Relaxed surfaces of Ti3Se5S5Te2Mo3 (Cm)

Miller indices refer to the conventional cell with roughly a = 5.9 Å, b = 10.2 Å, c = 13.1 Å, beta = 90.0°. A slab's termination, or an adsorbate's site, needn't be the most stable one. Unless it was free, the lattice is the bulk crystal's, which may come from another functional.

A (001) slab (3 Mo, 5 S, 5 Se, 2 Te and 3 Ti atoms), relaxed in r2SCAN with the first 9 atoms held:
18
Lattice="5.9259 0 0 -2.963 5.1313 0 0 0 24.5924" pbc="T T F"
Se 5.807 0 6.097
Se 2.845 1.71 6.161
Se -0.118 3.422 6.161
Mo 0.852 1.679 7.748
Mo 3.815 3.452 7.748
Mo 3.869 0 7.752
Se 5.81 0 9.379
Te 2.844 1.713 9.601
Te -0.119 3.419 9.601
Se 3.987 0 13.007
S 1.019 1.709 13.186
S -1.944 3.422 13.186
Ti 0.056 0 14.608
Ti 2.983 1.731 14.604
Ti 0.02 3.4 14.604
S 2.026 0 15.991
S -0.965 1.696 15.991
S 1.998 3.435 15.991

A (001) slab with H added as an adsorbate (1 H, 9 Mo, 15 S, 15 Se, 6 Te and 9 Ti atoms), relaxed in r2SCAN with the first 27 atoms held:
55
Lattice="0 10.2626 0 -8.8889 5.1313 0 0 0 24.5924" pbc="T T F"
Se -3.082 5.131 6.097
Se -6.045 10.263 6.097
Se -0.119 10.263 6.097
Se -0.118 3.422 6.161
Se -6.044 6.841 6.161
Se -0.118 6.841 6.161
Se -3.081 8.553 6.161
Se -3.081 11.972 6.161
Se -6.044 13.684 6.161
Mo -2.111 3.452 7.748
Mo -8.037 6.811 7.748
Mo -2.111 6.811 7.748
Mo -5.074 8.583 7.748
Mo -5.074 11.942 7.748
Mo -8.037 13.714 7.748
Mo -5.02 5.131 7.752
Mo -7.983 10.263 7.752
Mo -2.057 10.263 7.752
Se -3.079 5.131 9.379
Se -6.042 10.263 9.379
Se -0.116 10.263 9.379
Te -0.119 3.419 9.601
Te -6.045 6.844 9.601
Te -0.119 6.844 9.601
Te -3.082 8.55 9.601
Te -3.082 11.975 9.601
Te -6.045 13.681 9.601
Se -4.889 5.139 12.988
Se -7.866 10.248 13.032
Se -1.951 10.229 13.004
S -1.956 3.402 13.181
S -7.868 6.812 13.18
S -1.995 6.815 13.169
S -4.889 8.486 13.169
S -4.931 11.942 13.213
S -7.87 13.638 13.213
Ti -5.841 3.496 14.54
Ti -2.939 1.699 14.581
Ti -8.849 5.112 14.582
Ti -5.923 6.828 14.646
Ti -0.121 6.836 14.55
Ti -8.88 8.495 14.578
Ti -5.809 10.115 14.551
Ti -2.911 5.092 14.651
Ti -2.948 8.503 14.652
S -6.896 11.933 15.917
S -0.971 1.668 15.987
S -3.935 3.405 16.003
S -6.871 5.101 16.002
S -0.944 5.104 16.002
S -3.933 6.8 16.025
S -6.896 8.539 16.001
S -0.967 8.535 16.006
S -3.912 10.235 16.005
H -6.908 11.925 17.262

A (001) slab with O2H added as an adsorbate (1 H, 9 Mo, 2 O, 15 S, 15 Se, 6 Te and 9 Ti atoms), relaxed in r2SCAN with the first 27 atoms held:
57
Lattice="0 10.2626 0 -8.8889 5.1313 0 0 0 24.5924" pbc="T T F"
Se -3.082 5.131 6.097
Se -6.045 10.263 6.097
Se -0.119 10.263 6.097
Se -0.118 3.422 6.161
Se -6.044 6.841 6.161
Se -0.118 6.841 6.161
Se -3.081 8.553 6.161
Se -3.081 11.972 6.161
Se -6.044 13.684 6.161
Mo -2.111 3.452 7.748
Mo -8.037 6.811 7.748
Mo -2.111 6.811 7.748
Mo -5.074 8.583 7.748
Mo -5.074 11.942 7.748
Mo -8.037 13.714 7.748
Mo -5.02 5.131 7.752
Mo -7.983 10.263 7.752
Mo -2.057 10.263 7.752
Se -3.079 5.131 9.379
Se -6.042 10.263 9.379
Se -0.116 10.263 9.379
Te -0.119 3.419 9.601
Te -6.045 6.844 9.601
Te -0.119 6.844 9.601
Te -3.082 8.55 9.601
Te -3.082 11.975 9.601
Te -6.045 13.681 9.601
Se -4.915 5.19 12.993
Se -7.852 10.281 12.982
Se -1.938 10.315 13.005
S -4.963 8.613 13.141
S -1.937 3.475 13.176
S -7.856 6.944 13.152
S -1.937 6.897 13.195
S -4.916 12.023 13.173
S -7.891 13.736 13.221
Ti -8.778 5.307 14.541
Ti -3.058 8.594 14.519
Ti -2.966 1.804 14.569
Ti -5.91 3.458 14.583
Ti -2.919 5.189 14.572
Ti -5.896 6.924 14.622
Ti -8.878 8.587 14.637
Ti -5.867 10.317 14.638
Ti -8.8 11.915 14.557
S -0.987 8.631 15.842
S -0.966 1.741 15.999
S -3.928 3.488 15.979
S -6.867 5.193 15.99
S -0.947 5.189 16.001
S -3.922 6.892 15.981
S -6.888 8.619 16.013
S -3.894 10.309 15.982
S -6.892 12.012 15.997
O -1.254 8.709 17.503
O -0.004 8.748 18.218
H -8.731 14.836 18.258

A (001) slab with O2H added as an adsorbate (1 H, 9 Mo, 2 O, 15 S, 15 Se, 6 Te and 9 Ti atoms), relaxed in r2SCAN with the first 27 atoms held:
57
Lattice="0 10.2626 0 -8.8889 5.1313 0 0 0 24.5924" pbc="T T F"
Se -3.082 5.131 6.097
Se -6.045 10.263 6.097
Se -0.119 10.263 6.097
Se -0.118 3.422 6.161
Se -6.044 6.841 6.161
Se -0.118 6.841 6.161
Se -3.081 8.553 6.161
Se -3.081 11.972 6.161
Se -6.044 13.684 6.161
Mo -2.111 3.452 7.748
Mo -8.037 6.811 7.748
Mo -2.111 6.811 7.748
Mo -5.074 8.583 7.748
Mo -5.074 11.942 7.748
Mo -8.037 13.714 7.748
Mo -5.02 5.131 7.752
Mo -7.983 10.263 7.752
Mo -2.057 10.263 7.752
Se -3.079 5.131 9.379
Se -6.042 10.263 9.379
Se -0.116 10.263 9.379
Te -0.119 3.419 9.601
Te -6.045 6.844 9.601
Te -0.119 6.844 9.601
Te -3.082 8.55 9.601
Te -3.082 11.975 9.601
Te -6.045 13.681 9.601
Se -7.859 10.222 12.919
Se -1.941 10.243 12.939
S -1.936 3.394 13.114
S -1.96 6.819 13.082
S -4.895 11.937 13.1
S -7.876 13.668 13.076
Se -4.983 5.235 13.152
S -7.709 6.816 13.382
S -4.991 8.38 13.372
Ti -8.838 5.115 14.542
Ti -2.908 5.108 14.525
Ti -8.88 8.512 14.546
Ti -2.947 8.508 14.536
Ti -5.862 10.238 14.536
Ti -8.868 11.981 14.508
Ti -5.899 13.633 14.506
Ti -2.946 1.704 14.559
Ti -5.918 6.843 15.371
S -0.985 1.672 15.941
S -3.927 3.4 15.92
S -0.936 5.131 15.912
S -0.958 8.518 15.918
S -3.888 10.261 15.934
S -6.917 11.939 15.902
S -7.025 4.803 16.032
S -3.621 6.811 16.045
S -7.037 8.837 16.042
O -6.022 6.68 17.306
O -5.426 7.719 18.097
H -5.586 7.355 18.979
